Relaxed surfaces of BiSi7InHg7Cu16Te32 (P-42m)

Miller indices refer to the conventional cell with roughly a = 12.2 Å, c = 12.0 Å. A slab's termination, or an adsorbate's site, needn't be the most stable one. Unless it was free, the lattice is the bulk crystal's, which may come from another functional.

A (001) slab (1 Bi, 16 Cu, 7 Hg, 1 In, 7 Si and 32 Te atoms), relaxed in r2SCAN with the first 24 atoms held:
64
Lattice="12.3412 0 0 0 12.3412 0 0 0 26.4708" pbc="T T F"
Te 7.777 1.703 11.728
Te 10.639 4.565 11.728
Te 1.703 7.777 11.728
Te 4.565 10.639 11.728
Te 1.688 1.688 11.754
Te 4.5 4.5 11.781
Te 7.841 7.841 11.781
Te 10.653 10.653 11.754
Cu 3.172 0.005 13.058
Cu 0.005 3.172 13.058
Cu 12.336 9.17 13.058
Cu 9.17 12.336 13.058
Cu 6.158 3.103 13.175
Cu 3.103 6.158 13.175
Cu 9.239 6.183 13.175
Cu 6.183 9.239 13.175
Te 10.739 1.602 14.251
Te 1.602 10.739 14.251
Te 4.751 1.421 14.535
Te 1.421 4.751 14.535
Te 7.572 4.769 14.545
Te 4.769 7.572 14.545
Te 10.92 7.59 14.535
Te 7.59 10.92 14.535
Cu 3.118 0.025 8.472
Te 4.613 1.918 8.515
Te 1.696 4.415 8.496
Te 7.899 4.451 8.519
Te 4.442 7.89 8.519
Te 10.646 7.926 8.496
Te 7.728 10.423 8.515
Cu 9.224 12.316 8.472
Te 10.76 1.839 8.601
Te 1.581 10.502 8.601
Hg 0 6.171 9.863
Hg 6.171 6.171 9.929
Hg 6.171 0 9.99
In 0 0 10.147
Si 3.068 3.183 10.112
Si 9.273 9.158 10.112
Si 9.183 3.179 10.18
Si 3.158 9.163 10.18
Si 6.171 0 16.144
Hg 9.169 2.995 16.072
Si 0 6.171 16.093
Si 6.171 6.171 16.135
Hg 3.172 9.347 16.072
Bi 0 0 16.287
Hg 3.171 2.662 16.441
Hg 9.17 9.679 16.441
Cu 2.269 5.115 16.938
Cu 10.073 7.226 16.938
Cu 5.778 2.996 17.68
Te 10.871 4.809 17.724
Te 1.47 7.532 17.724
Cu 6.563 9.345 17.68
Te 7.563 1.337 17.788
Te 4.778 11.004 17.788
Te 4.63 5.121 17.927
Te 7.711 7.22 17.927
Cu 0.526 3.393 17.969
Cu 11.815 8.948 17.969
Te 1.792 1.405 18.499
Te 10.55 10.936 18.499

A (001) slab (1 Bi, 16 Cu, 7 Hg, 1 In, 7 Si and 32 Te atoms), relaxed in r2SCAN with the first 24 atoms held:
64
Lattice="12.3412 0 0 0 12.3412 0 0 0 26.3533" pbc="T T F"
Te 7.777 1.703 11.728
Te 10.639 4.565 11.728
Te 1.703 7.777 11.728
Te 4.565 10.639 11.728
Te 1.688 1.688 11.754
Te 4.5 4.5 11.781
Te 7.841 7.841 11.781
Te 10.653 10.653 11.754
Cu 3.172 0.005 13.058
Cu 0.005 3.172 13.058
Cu 12.336 9.17 13.058
Cu 9.17 12.336 13.058
Cu 6.158 3.103 13.175
Cu 3.103 6.158 13.175
Cu 9.239 6.183 13.175
Cu 6.183 9.239 13.175
Te 10.739 1.602 14.251
Te 1.602 10.739 14.251
Te 4.751 1.421 14.535
Te 1.421 4.751 14.535
Te 7.572 4.769 14.545
Te 4.769 7.572 14.545
Te 10.92 7.59 14.535
Te 7.59 10.92 14.535
Cu 3.109 0.196 8.213
Cu 0.196 3.109 8.213
Cu 12.145 9.232 8.213
Cu 9.232 12.145 8.213
Te 4.699 1.963 8.47
Te 7.86 4.481 8.473
Te 1.963 4.699 8.47
Te 10.378 7.642 8.47
Te 4.481 7.86 8.473
Te 7.642 10.378 8.47
Te 10.61 1.731 8.638
Te 1.731 10.61 8.638
Hg 6.171 6.171 10.028
Hg 6.171 0 10.067
Si 3.141 3.141 10.122
Hg 0 6.171 10.067
Si 9.201 9.201 10.122
In 0 0 10.232
Si 9.082 3.259 10.204
Si 3.259 9.082 10.204
Si 6.171 0 16.123
Hg 9.275 3.066 16.143
Si 0 6.171 16.123
Si 6.171 6.171 16.071
Hg 3.066 9.275 16.143
Hg 2.75 2.75 16.197
Hg 9.592 9.592 16.197
Bi 0 0 16.429
Te 4.72 4.72 17.564
Te 7.621 7.621 17.564
Te 7.802 1.127 17.739
Te 11.214 4.539 17.739
Te 1.127 7.802 17.739
Te 4.539 11.214 17.739
Cu 6.309 2.975 18.042
Cu 9.366 6.032 18.042
Cu 2.975 6.309 18.042
Cu 6.032 9.366 18.042
Te 1.566 1.566 18.332
Te 10.775 10.775 18.332
